Relaxed crystal structures

MnFeB (P4/mbm), no spin, relaxed in r2SCAN:
{"group": "P4/mbm", "cell": {"a": 5.016, "c": 4.02}, "sites": [["Mn", "4g", 0.1567, 0.6567, 0], ["Fe", "4h", 0.6578, 0.1578, 0.5], ["B", "4e", 0, 0, 0.2607]]}

W3CoB (Cmcm), relaxed in r2SCAN:
{"group": "Cmcm", "cell": {"a": 3.098, "b": 10.387, "c": 8.167}, "sites": [["W", "4c", 0, 0.4448, 0.25], ["W", "8f", 0, 0.1381, 0.0536], ["Co", "4c", 0, 0.755, 0.25], ["B", "4b", 0, 0.5, 0]]}

W3CoB (Cmcm), no spin, relaxed in r2SCAN:
{"group": "Cmcm", "cell": {"a": 3.133, "b": 10.094, "c": 8.194}, "sites": [["W", "4c", 0, 0.4448, 0.25], ["W", "8f", 0, 0.1405, 0.0557], ["Co", "4c", 0, 0.7601, 0.25], ["B", "4b", 0, 0.5, 0]]}

W2FeNiB2 (Pmn21), no spin, relaxed in r2SCAN:
{"group": "Pmn2_1", "cell": {"a": 3.239, "b": 5.709, "c": 6.605}, "sites": [["W", "2a", 0, 0.7817, 0.175], ["W", "2a", 0, 0.2745, 0.326], ["Fe", "2a", 0, 0.8908, 0.5605], ["Ni", "2a", 0, 0.3951, 0.9433], ["B", "2a", 0, 0.521, 0.6292], ["B", "2a", 0, 0.0171, 0.8748]]}

CrCoB (Pnma), relaxed in r2SCAN:
{"group": "Pnma", "cell": {"a": 5.461, "b": 3.202, "c": 6.322}, "sites": [["Cr", "4c", 0.0239, 0.25, 0.174], ["Co", "4c", 0.1521, 0.25, 0.5558], ["B", "4c", 0.7761, 0.25, 0.6271]]}
